Relaxed structures: P21/c Ca3WO6(10-1) on F-43m CdS(110)

1 cell of Ca3WO6(10-1) on 2 of CdS(110), with [010] along [001]; the film is strained by +4.0% and +0.9% in the plane and −1.7% along its normal. The learned potential PET-MAD placed the film on the substrate, for up to three pairs of terminations. DFT then relaxed up to 6 Å on each side of the interface, with the rest of the substrate held and the rest of the film rigid, and the same atoms of each slab alone.

The strained slab of P21/c Ca3WO6(10-1) alone (21 Ca, 42 O and 7 W atoms), relaxed in r2SCAN+rVV10:
70
Lattice="0 5.862 0 -8.2902 0 0 0 0 32" pbc="T T F"
O -3.487 4.628 6.926
O -0.082 5.572 6.984
Ca -1.976 0.518 7.716
O -5.833 3.589 7.718
Ca -6.405 0.165 7.781
Ca -8.243 3.537 7.751
W -4.014 3.392 8.104
O -4.312 1.493 8.28
O -2.126 2.909 8.41
O -7.653 1.632 9.104
O -4.173 4.2 9.722
O -7.542 4.782 9.65
O -1.637 0.147 9.977
Ca -6.226 3.092 10.497
W -8.113 0.5 10.557
Ca -3.977 0.499 10.56
Ca -1.926 3.724 10.71
O -6.251 0.803 11.171
O -0.39 2.11 11.511
O -3.495 2.341 11.76
O -0.19 5.338 12.142
O -3.337 5.025 12.381
O -5.763 3.753 12.672
Ca -1.802 0.842 13.177
Ca -8.089 3.425 13.287
W -3.946 3.424 13.287
Ca -6.085 0.147 13.399
O -2.126 3.098 13.899
O -4.552 1.824 14.195
O -7.699 1.512 14.431
O -4.358 4.443 14.854
O -7.492 4.755 15.093
O -1.638 0.166 15.388
Ca -5.96 3.074 15.889
W -8.109 0.493 15.999
Ca -3.965 0.492 16.002
Ca -1.965 3.774 16.109
O -6.287 0.817 16.611
O -0.433 2.095 16.904
O -3.567 2.404 17.146
O -0.226 5.338 17.567
O -3.372 5.025 17.805
O -5.799 3.753 18.097
Ca -1.837 0.842 18.601
Ca -8.125 3.425 18.712
W -3.981 3.424 18.711
Ca -6.121 0.147 18.824
O -2.161 3.098 19.324
O -4.588 1.824 19.62
O -7.734 1.512 19.856
O -4.431 4.505 20.234
O -7.538 4.737 20.488
O -1.675 0.186 20.831
Ca -6.011 3.123 21.293
W -8.103 0.488 21.442
Ca -3.948 0.484 21.443
Ca -1.692 3.754 21.502
O -6.285 0.832 22.015
O -0.368 2.069 22.348
O -3.759 2.658 22.269
O -0.269 5.22 22.892
O -5.807 3.94 23.622
O -3.621 5.361 23.709
W -3.915 3.462 23.89
Ca -1.533 0.826 24.213
Ca -5.95 0.471 24.273
Ca -7.978 3.318 24.261
O -2.091 3.277 24.278
O -7.853 1.266 25.022
O -4.413 2.208 25.064

The interface (21 Ca, 22 Cd, 42 O, 22 S and 7 W atoms), relaxed in r2SCAN+rVV10:
114
Lattice="0 5.862 0 -8.2902 0 0 0 0 56" pbc="T T F"
S -6.21 1.59 7.362
S -2.065 1.59 7.362
Cd -8.283 0.443 8.011
Cd -4.138 0.443 8.011
Cd -6.213 2.965 9.459
Cd -2.067 2.965 9.459
S -8.285 4.418 9.628
S -4.14 4.418 9.628
S -6.214 1.511 11.599
S -2.069 1.511 11.599
Cd -8.287 0.048 11.694
Cd -4.142 0.048 11.694
Cd -6.218 2.931 13.704
Cd -2.072 2.931 13.704
S -4.145 4.396 13.704
S 0 4.396 13.704
Cd -4.145 0 15.776
Cd 0 0 15.776
S -6.218 1.466 15.776
S -2.072 1.466 15.776
Cd -6.218 2.931 17.849
Cd -2.072 2.931 17.849
S -4.145 4.396 17.849
S 0 4.396 17.849
Cd -4.145 0 19.921
Cd 0 0 19.921
S -6.218 1.466 19.921
S -2.072 1.466 19.921
Cd -6.218 2.931 21.994
Cd -2.072 2.931 21.994
S -4.145 4.396 21.994
S 0 4.396 21.994
Cd -4.122 0.04 24.024
Cd -0.068 0.059 23.994
S -6.236 1.46 24.049
S -2.099 1.553 24.145
Cd -6.2 3.071 26.039
S -0.125 4.328 25.998
S -4.125 4.477 26.105
Cd -2.205 2.861 26.389
Cd -8.195 0.328 27.549
Cd -4.298 0.176 28.125
S -6.34 1.735 28.126
S -1.996 1.377 28.488
O -4.469 4.166 29.473
O -4.668 0.883 30.376
O -6.904 5.245 30.577
Ca -3.271 2.54 30.907
W -5.071 5.024 30.991
Ca -0.924 5.008 31.01
Ca -6.891 1.741 31.07
O -3.102 4.732 31.585
O -5.457 3.316 31.889
O -0.416 3.048 31.962
O -5.329 0.042 32.721
O -0.278 0.47 32.677
O -2.673 1.788 33.046
Ca -7.043 4.651 33.534
W -0.862 2.079 33.606
Ca -5.022 2.04 33.728
Ca -3.05 5.361 33.742
O -7.315 2.384 34.208
O -1.386 3.709 34.482
O -4.535 3.941 34.837
O -1.214 1.063 35.202
O -4.361 0.751 35.441
O -6.787 5.34 35.733
Ca -2.826 2.429 36.237
W -4.969 5.011 36.347
Ca -0.823 5.013 36.347
Ca -7.109 1.734 36.459
O -3.15 4.686 36.959
O -5.576 3.411 37.255
O -0.432 3.099 37.491
O -5.382 0.169 37.914
O -0.226 0.48 38.154
O -2.661 1.754 38.448
Ca -6.984 4.661 38.949
Ca -4.989 2.079 39.062
W -0.842 2.081 39.059
Ca -2.989 5.362 39.169
O -7.311 2.404 39.672
O -1.456 3.682 39.964
O -4.591 3.991 40.206
O -1.249 1.063 40.627
O -4.396 0.751 40.866
O -6.822 5.34 41.157
Ca -2.861 2.429 41.661
W -5.005 5.011 41.772
Ca -0.858 5.013 41.772
Ca -7.144 1.734 41.884
O -3.185 4.686 42.384
O -5.611 3.411 42.68
O -0.468 3.099 42.916
O -5.416 0.19 43.301
O -0.256 0.486 43.669
O -2.652 1.775 43.958
Ca -4.96 2.112 44.357
W -0.799 2.111 44.509
Ca -6.842 4.684 44.512
Ca -3.114 5.354 44.623
O -7.276 2.406 45.075
O -1.405 3.774 45.361
O -4.674 3.989 45.548
O -4.538 0.807 46.176
O -1.213 1.276 46.233
O -6.863 5.259 46.724
Ca -3.131 2.528 46.786
Ca -0.827 5.132 47.021
Ca -6.488 1.691 47.156
W -4.909 4.987 47.379
O -3.034 4.782 47.544
O -5.232 3.332 48.054
O -5.328 0.264 48.667

The strained slab of P21/c Ca3WO6(10-1) alone (21 Ca, 42 O and 7 W atoms), relaxed in r2SCAN+rVV10:
70
Lattice="0 5.862 0 -8.2902 0 0 0 0 33.6" pbc="T T F"
O -4.643 3.913 7.193
O -4.761 0.839 7.813
O -6.948 5.225 8.337
W -5.072 5.043 8.488
Ca -3.498 2.481 8.696
Ca -0.877 4.902 8.826
Ca -6.856 1.631 9.073
O -3.122 4.77 9.143
O -0.471 2.907 9.635
O -5.436 3.345 9.683
O -5.308 0.17 10.321
O -0.293 0.397 10.487
O -2.706 1.764 10.783
Ca -6.876 4.665 11.226
W -0.897 2.058 11.353
Ca -3.14 5.348 11.353
Ca -5.025 2.05 11.504
O -7.333 2.389 11.906
O -1.441 3.68 12.199
O -4.569 3.973 12.554
O -1.225 1.064 12.942
O -4.372 0.751 13.18
O -6.798 5.341 13.472
Ca -2.837 2.43 13.976
W -4.98 5.012 14.086
Ca -0.834 5.013 14.087
Ca -7.12 1.734 14.199
O -3.161 4.686 14.698
O -5.587 3.412 14.994
O -0.444 3.1 15.23
O -5.393 0.169 15.653
O -0.237 0.481 15.893
O -2.672 1.754 16.187
Ca -6.995 4.662 16.689
Ca -5 2.079 16.802
W -0.853 2.081 16.799
Ca -3 5.362 16.909
O -7.322 2.404 17.411
O -1.468 3.683 17.704
O -4.602 3.991 17.945
O -1.26 1.064 18.366
O -4.407 0.751 18.605
O -6.833 5.341 18.896
Ca -2.872 2.43 19.401
W -5.016 5.012 19.511
Ca -0.869 5.013 19.511
Ca -7.155 1.734 19.623
O -3.196 4.686 20.123
O -5.622 3.412 20.419
O -0.479 3.1 20.655
O -5.427 0.191 21.04
O -0.267 0.486 21.408
O -2.663 1.776 21.698
Ca -4.971 2.112 22.096
W -0.81 2.111 22.248
Ca -6.853 4.684 22.252
Ca -3.125 5.355 22.362
O -7.287 2.406 22.814
O -1.416 3.774 23.1
O -4.685 3.989 23.287
O -4.55 0.807 23.915
O -1.224 1.276 23.972
Ca -3.143 2.528 24.525
O -6.874 5.26 24.463
Ca -0.838 5.132 24.76
Ca -6.499 1.691 24.896
W -4.92 4.987 25.118
O -3.046 4.782 25.284
O -5.243 3.332 25.793
O -5.339 0.264 26.406
